Relaxed structures: Pm-3m K3OI(100) on Fm-3m ZrO2(110)

2 cells of K3OI(100) on 3 of ZrO2(110), with [010] along [001]; the film is strained by +2.5% and −3.4% in the plane and +0.4% along its normal. The learned potential PET-MAD placed the film on the substrate, for up to three pairs of terminations. DFT then relaxed up to 6 Å on each side of the interface, with the rest of the substrate held and the rest of the film rigid, and the same atoms of each slab alone.

The strained slab of Pm-3m K3OI(100) alone (8 I, 24 K and 8 O atoms), relaxed in r2SCAN+rVV10:
40
Lattice="0 5.0807 0 -10.7778 0 0 0 0 32" pbc="T T F"
K -6.07 2.834 6.696
K -0.681 2.834 6.696
K -8.752 0.287 6.959
O -6.067 0.292 6.986
K -3.363 0.287 6.959
O -0.678 0.292 6.986
I -8.762 2.826 9.524
I -3.374 2.826 9.524
K -6.065 0.288 9.575
K -0.676 0.288 9.575
K -8.758 0.283 12.187
O -6.065 0.289 12.187
K -3.369 0.283 12.187
O -0.676 0.289 12.187
K -6.082 2.83 12.189
K -0.693 2.83 12.189
K -6.067 0.288 14.828
K -0.678 0.288 14.828
I -8.764 2.827 14.828
I -3.375 2.827 14.828
K -8.758 0.283 17.467
O -6.065 0.289 17.468
K -3.369 0.283 17.467
O -0.676 0.289 17.468
K -6.082 2.83 17.469
K -0.693 2.83 17.469
K -6.067 0.288 20.108
K -0.678 0.288 20.108
I -8.764 2.827 20.108
I -3.375 2.827 20.108
K -8.758 0.282 22.712
K -3.369 0.282 22.712
K -6.066 2.833 22.712
K -0.677 2.833 22.712
O -6.066 0.292 22.77
O -0.677 0.292 22.77
I -8.767 2.827 25.225
I -3.378 2.827 25.225
K -6.067 0.288 25.304
K -0.678 0.288 25.304

The interface (8 I, 24 K, 74 O and 33 Zr atoms), relaxed in r2SCAN+rVV10:
139
Lattice="0 5.0807 0 -10.7778 0 0 0 0 53.76" pbc="T T F"
O -8.981 1.227 7.231
O -5.389 1.227 7.231
O -1.796 1.227 7.231
O -8.982 3.863 7.231
O -5.389 3.863 7.231
O -1.797 3.863 7.231
Zr -7.184 5.079 7.495
Zr -3.592 5.079 7.495
Zr 0.001 5.079 7.495
Zr -8.98 2.539 8.885
Zr -5.387 2.539 8.885
Zr -1.795 2.539 8.885
O -7.184 1.272 9.068
O -3.592 1.272 9.068
O 0.001 1.272 9.068
O -10.776 3.796 9.067
O -7.184 3.796 9.067
O -3.591 3.796 9.067
Zr -7.186 0 10.935
Zr -3.593 0 10.935
Zr 0 0 10.935
O -8.981 1.271 10.862
O -5.388 1.271 10.862
O -1.796 1.271 10.862
O -8.981 3.819 10.862
O -5.389 3.819 10.862
O -1.796 3.819 10.862
O -7.185 1.27 12.65
O -3.593 1.27 12.65
O 0 1.27 12.65
Zr -8.982 2.54 12.65
Zr -5.389 2.54 12.65
Zr -1.796 2.54 12.65
O -7.185 3.811 12.65
O -3.593 3.811 12.65
O 0 3.811 12.65
Zr -7.185 0 14.447
Zr -3.593 0 14.447
Zr 0 0 14.447
O -8.982 1.27 14.447
O -5.389 1.27 14.447
O -1.796 1.27 14.447
O -8.982 3.811 14.447
O -5.389 3.811 14.447
O -1.796 3.811 14.447
O -7.185 1.27 16.243
O -3.593 1.27 16.243
O 0 1.27 16.243
Zr -8.982 2.54 16.243
Zr -5.389 2.54 16.243
Zr -1.796 2.54 16.243
O -7.185 3.811 16.243
O -3.593 3.811 16.243
O 0 3.811 16.243
Zr -7.185 0 18.039
Zr -3.593 0 18.039
Zr 0 0 18.039
O -8.982 1.27 18.039
O -5.389 1.27 18.039
O -1.796 1.27 18.039
O -8.982 3.811 18.039
O -5.389 3.811 18.039
O -1.796 3.811 18.039
O -7.185 1.27 19.835
O -3.593 1.27 19.835
O 0 1.27 19.835
Zr -8.982 2.54 19.835
Zr -5.389 2.54 19.835
Zr -1.796 2.54 19.835
O -7.185 3.811 19.835
O -3.593 3.811 19.835
O 0 3.811 19.835
Zr -3.59 0.013 21.545
Zr -10.77 0.045 21.568
Zr -7.197 0.038 21.568
O -8.984 4.085 21.586
O -5.404 4.051 21.615
O -1.779 4.066 21.601
O -8.986 1.542 21.701
O -5.417 1.502 21.653
O -1.762 1.518 21.663
O -3.587 1.094 23.371
O -3.583 3.598 23.378
O -0.004 1.044 23.506
O -7.187 1.052 23.487
O -10.759 3.573 23.513
O -7.212 3.58 23.496
Zr -5.396 2.417 23.607
Zr -1.789 2.408 23.637
Zr -8.982 2.385 23.719
Zr -3.6 4.942 24.936
Zr -7.151 4.911 25.092
Zr -0.021 4.901 25.11
O -5.316 1.165 25.236
O -5.341 3.774 25.249
O -1.885 1.167 25.273
O -1.848 3.777 25.284
O -8.97 1.15 25.354
O -8.977 3.778 25.386
K -3.36 2.421 27.753
K -8.874 2.427 27.857
I -6.35 4.98 28.165
I -0.61 4.98 28.188
O -3.444 2.434 30.386
O -8.851 2.437 30.534
K -6.173 2.439 30.517
K -3.487 4.975 30.485
K -0.742 2.439 30.558
K -8.846 4.977 30.604
K -8.843 2.439 33.134
K -3.454 2.439 33.134
I -6.151 4.977 33.134
I -0.762 4.977 33.134
O -8.841 2.44 35.774
K -6.145 2.433 35.774
O -3.452 2.44 35.774
K -0.756 2.433 35.774
K -8.858 4.981 35.776
K -3.469 4.981 35.776
K -8.843 2.439 38.415
K -3.454 2.439 38.415
I -6.151 4.977 38.415
I -0.762 4.977 38.415
O -8.841 2.44 41.055
K -6.145 2.433 41.054
O -3.452 2.44 41.055
K -0.756 2.433 41.054
K -8.858 4.981 41.056
K -3.469 4.981 41.056
K -8.839 2.441 43.667
K -3.45 2.441 43.667
I -6.153 4.977 43.721
I -0.764 4.977 43.721
O -8.844 2.445 46.257
K -6.139 2.44 46.283
O -3.455 2.445 46.257
K -0.75 2.44 46.283
K -8.847 4.986 46.546
K -3.458 4.986 46.546

The strained slab of Pm-3m K3OI(100) alone (8 I, 24 K and 8 O atoms), relaxed in r2SCAN+rVV10:
40
Lattice="0 5.0807 0 -10.7778 0 0 0 0 32" pbc="T T F"
K -8.839 2.465 6.719
K -3.444 2.465 6.719
I -6.144 5.006 6.728
I -0.756 5.006 6.732
O -8.836 2.466 9.236
O -3.449 2.466 9.236
K -6.141 2.466 9.262
K -0.753 2.465 9.267
K -8.841 5.006 9.284
K -3.465 5.006 9.276
K -8.835 2.466 11.883
K -3.446 2.466 11.883
I -6.143 5.004 11.883
I -0.754 5.004 11.883
O -8.833 2.466 14.523
K -6.137 2.46 14.522
O -3.444 2.466 14.523
K -0.748 2.46 14.522
K -8.85 5.007 14.524
K -3.462 5.007 14.524
K -8.835 2.466 17.163
K -3.446 2.466 17.163
I -6.143 5.004 17.163
I -0.754 5.004 17.163
O -8.833 2.466 19.803
K -6.137 2.46 19.803
O -3.444 2.466 19.803
K -0.748 2.46 19.803
K -8.85 5.007 19.805
K -3.462 5.007 19.805
K -8.831 2.467 22.415
K -3.442 2.467 22.415
I -6.145 5.004 22.47
I -0.756 5.004 22.47
O -8.836 2.472 25.005
K -6.131 2.467 25.032
O -3.447 2.472 25.005
K -0.743 2.467 25.032
K -8.839 5.012 25.294
K -3.45 5.012 25.294
